Relaxed surfaces of Bi4Se2S (R-3m)

Miller indices refer to the conventional cell with roughly a = 4.3 Å, c = 41.2 Å. A slab's termination, or an adsorbate's site, needn't be the most stable one. Unless it was free, the lattice is the bulk crystal's, which may come from another functional.

A (11-26) slab (24 Bi, 6 S and 12 Se atoms), relaxed in r2SCAN+D4:
42
Lattice="7.3223 0 0 2.4408 14.3126 0 0 0 26.4835" pbc="T T F"
Se 4.927 8.637 7.449
Bi 2.129 2.94 7.785
Bi 7.188 10.081 7.947
Bi 4.618 4.644 8.223
S 2.473 11.772 8.495
Bi 2.425 0.007 8.814
Se 5.059 0.527 9.116
Se 8.567 8.06 9.153
Bi 3.614 9.592 9.586
Bi 6.69 2.844 9.654
S 6.281 11.172 10.101
Bi 2.417 4.774 10.305
Bi 8.651 12.767 10.612
Se 1.228 0.193 11.252
Se 4.889 7.356 11.396
Bi 7.324 8.821 11.795
Bi 3.617 2.535 11.975
Bi 6.124 4.175 12.345
S 2.368 10.514 12.411
Bi 4.924 12.307 12.853
Se 1.325 6.729 13.124
Se 7.218 13.78 13.36
Bi 3.619 8.202 13.63
Bi 7.3 2.021 14.139
S 6.174 9.995 14.073
Bi 2.485 3.661 14.508
Bi 8.541 11.688 14.688
Se 3.654 13.153 15.088
Se 4.874 6.004 15.232
Bi 7.214 7.742 15.872
Bi 3.685 1.423 16.179
S 2.262 9.337 16.383
Bi 6.734 3.353 16.83
Bi 4.929 10.917 16.897
Se 7.298 12.448 17.331
Se 1.043 5.669 17.368
Bi 3.676 6.19 17.67
S 6.069 8.736 17.989
Bi 1.484 1.552 18.26
Bi 8.677 10.428 18.536
Bi 3.973 3.256 18.699
Se 3.616 11.871 19.034

A (1 0 -1 25) slab (28 Bi, 7 S and 14 Se atoms), relaxed in r2SCAN+D4 with the first 21 atoms held:
49
Lattice="4.2275 0 0 -2.1138 33.4336 0 0 0 27.4648" pbc="T T F"
Se 2.114 16.949 11.722
Bi 2.114 27.677 11.656
Bi 0 4.882 11.791
S 0 10.047 12.202
Bi 0 15.212 12.613
Se 2.114 3.145 12.682
Bi 0 25.851 12.748
Se 0 20.29 13.219
Bi 0 31.018 13.153
Bi 2.114 8.223 13.288
S 2.114 13.388 13.699
Bi 2.114 18.553 14.111
Se 0 6.486 14.179
Bi 2.114 29.192 14.245
Bi 0 0.926 14.651
Se 2.114 23.631 14.717
Bi 0 11.564 14.785
S 0 16.729 15.197
Bi 0 21.894 15.608
Se 2.114 9.827 15.677
Bi 0 32.532 15.743
Se 0 7.089 7.255
Bi 2.114 5.347 8.277
Se 2.114 10.374 8.68
S 0 3.661 9.288
Bi 0 8.671 9.507
Se 0 13.625 10.236
Bi 0 24.062 10.252
Bi 2.114 1.55 10.407
S 2.114 6.66 10.57
Bi 2.114 11.907 11.099
Se 2.114 33.39 11.196
Bi 2.114 22.481 11.593
Se 0 26.789 16.093
Bi 2.114 4.221 16.22
Bi 2.114 14.921 16.244
S 2.114 20.112 16.828
Bi 2.114 25.266 17.008
Se 0 13.216 17.141
Bi 0 2.384 17.307
Bi 0 7.536 17.576
Bi 0 18.092 17.901
S 0 23.146 18.094
Bi 2.114 10.956 18.695
Se 2.114 16.397 18.716
Bi 2.114 5.796 18.796
Bi 2.114 21.437 19.093
Bi 0 9.353 20.027
Se 0 19.715 20.141

A (1 0 -1 10) slab (24 Bi, 6 S and 12 Se atoms), relaxed in r2SCAN+D4:
42
Lattice="4.2275 0 0 0 18.3279 0 0 0 30.5986" pbc="T T F"
Bi 0 6.973 7.78
Se 2.114 1.921 8.172
Bi 0 18.293 8.339
S 2.114 16.275 8.633
Se 2.114 12.186 8.695
Bi 0 13.983 8.727
Bi 0 9.604 9.293
Bi 2.114 7.104 9.913
Bi 2.114 2.35 10.947
Se 0 4.235 10.889
S 0 0.137 10.981
Bi 2.114 16.357 11.336
Se 0 14.397 11.461
Bi 0 9.3 12.418
Bi 2.114 11.456 12.371
Se 2.114 6.508 13.645
Bi 0 4.538 13.77
S 2.114 2.494 13.943
Bi 0 0.284 14.232
Se 2.114 16.736 14.403
Bi 0 13.899 15.2
Bi 2.114 11.742 15.399
Se 0 8.905 16.196
Bi 2.114 7.03 16.367
S 0 4.819 16.655
Bi 2.114 2.775 16.829
Se 0 0.805 16.953
Bi 0 14.185 18.228
Bi 2.114 16.341 18.181
Se 2.114 11.244 19.138
Bi 0 9.284 19.263
S 2.114 7.176 19.618
Se 2.114 3.079 19.709
Bi 0 4.964 19.651
Bi 0 0.21 20.686
Bi 2.114 16.037 21.306
Bi 2.114 11.658 21.872
Se 0 13.456 21.904
S 0 9.367 21.965
Bi 2.114 7.348 22.259
Se 0 5.392 22.426
Bi 2.114 0.341 22.819

A (1 0 -1 34) slab (40 Bi, 10 S and 20 Se atoms), relaxed in r2SCAN+D4 with the first 42 atoms held:
70
Lattice="4.2275 0 0 0 43.6879 0 0 0 29.439" pbc="T T F"
Bi 0 14.096 11.733
Se 0 19.209 11.814
Bi 2.114 33.351 11.791
S 0 8.916 11.855
Bi 2.114 28.169 11.919
Se 0 42.311 11.896
Bi 0 3.736 11.977
Bi 2.114 17.573 12.879
Bi 0 36.828 12.937
Se 2.114 2.1 13.042
S 2.114 12.393 13.001
Se 2.114 22.686 12.96
Bi 2.114 7.213 13.122
Bi 0 31.646 13.065
Bi 0 21.05 14.025
S 0 15.87 14.147
Se 0 26.164 14.105
Bi 2.114 40.305 14.083
Se 0 5.577 14.188
Bi 2.114 35.123 14.211
Bi 0 10.691 14.268
Bi 0 0.095 15.228
Bi 2.114 24.528 15.171
Se 2.114 9.055 15.334
S 2.114 19.348 15.292
Se 2.114 29.641 15.251
Bi 2.114 14.168 15.414
Bi 0 38.601 15.356
Bi 0 28.005 16.317
Bi 2.114 3.572 16.374
S 0 22.825 16.438
Se 0 33.118 16.397
Se 0 12.532 16.479
Bi 2.114 42.078 16.502
Bi 0 17.645 16.56
Bi 0 7.049 17.52
Bi 2.114 31.482 17.462
Se 2.114 36.595 17.543
Bi 0 1.867 17.648
Se 2.114 16.009 17.625
S 2.114 26.302 17.584
Bi 2.114 21.122 17.706
Se 0 5.438 7.262
Se 2.114 8.889 8.312
Bi 2.114 3.826 8.472
Bi 0 7.288 9.316
Se 0 12.27 9.526
S 0 2.234 9.641
Bi 2.114 26.176 9.607
S 2.114 5.387 10.599
Bi 2.114 10.663 10.571
Bi 0 29.856 10.617
Se 2.114 15.72 10.693
Bi 2.114 0.188 11.001
Bi 0 24.761 11.142
Bi 0 35.031 18.436
Bi 2.114 10.486 18.602
Se 0 19.492 18.748
Bi 2.114 5.345 18.808
S 0 29.848 18.847
Bi 0 24.559 18.87
Bi 0 13.932 19.519
S 2.114 32.987 19.8
Se 2.114 22.948 19.913
Bi 0 8.844 19.959
Bi 2.114 27.949 20.132
Bi 2.114 12.439 20.964
Bi 0 31.409 20.974
Se 0 26.345 21.127
Se 2.114 29.781 22.182

A (1 0 -1 28) slab (32 Bi, 8 S and 16 Se atoms), relaxed in r2SCAN+D4 with the first 26 atoms held:
56
Lattice="4.2275 0 0 0 36.805 0 0 0 28.2224" pbc="T T F"
Bi 0 4.435 11.87
Bi 0 25.425 11.973
S 0 9.612 12.071
Bi 0 30.605 12.168
Bi 0 14.79 12.272
Se 0 19.888 12.671
Se 2.114 2.736 12.831
Bi 2.114 7.834 13.23
Bi 2.114 28.824 13.334
S 2.114 13.011 13.431
Bi 2.114 34.004 13.529
Bi 2.114 18.189 13.632
Se 2.114 23.287 14.031
Se 0 6.135 14.191
Bi 0 11.233 14.59
Bi 0 32.223 14.694
S 0 16.411 14.791
Bi 0 0.598 14.889
Bi 0 21.588 14.992
Se 0 26.686 15.391
Se 2.114 9.534 15.552
Bi 2.114 14.632 15.951
Bi 2.114 35.622 16.054
Bi 2.114 3.997 16.249
S 2.114 19.81 16.152
Bi 2.114 24.987 16.352
Se 0 6.449 7.25
Bi 2.114 4.761 8.337
Bi 2.114 20.199 8.288
Se 2.114 9.799 8.545
S 0 3.126 9.442
Bi 0 8.136 9.441
Bi 0 23.787 9.436
Bi 0 18.654 9.687
Se 0 13.113 9.959
Bi 2.114 1.04 10.631
S 2.114 6.161 10.598
Bi 2.114 22.077 10.696
Bi 2.114 27.201 10.78
Bi 2.114 11.441 10.908
Se 2.114 16.461 11.318
Se 0 36.297 11.502
Se 2.114 29.934 16.759
Se 0 12.949 16.892
Bi 0 7.352 17.211
Bi 0 17.984 17.326
Bi 0 2.24 17.458
S 0 23.252 17.638
Bi 0 28.374 17.603
Se 2.114 16.317 18.267
Bi 2.114 5.847 18.67
Bi 2.114 21.279 18.794
S 2.114 26.296 18.805
Se 0 19.616 19.69
Bi 0 24.651 19.877
Se 2.114 22.954 20.975
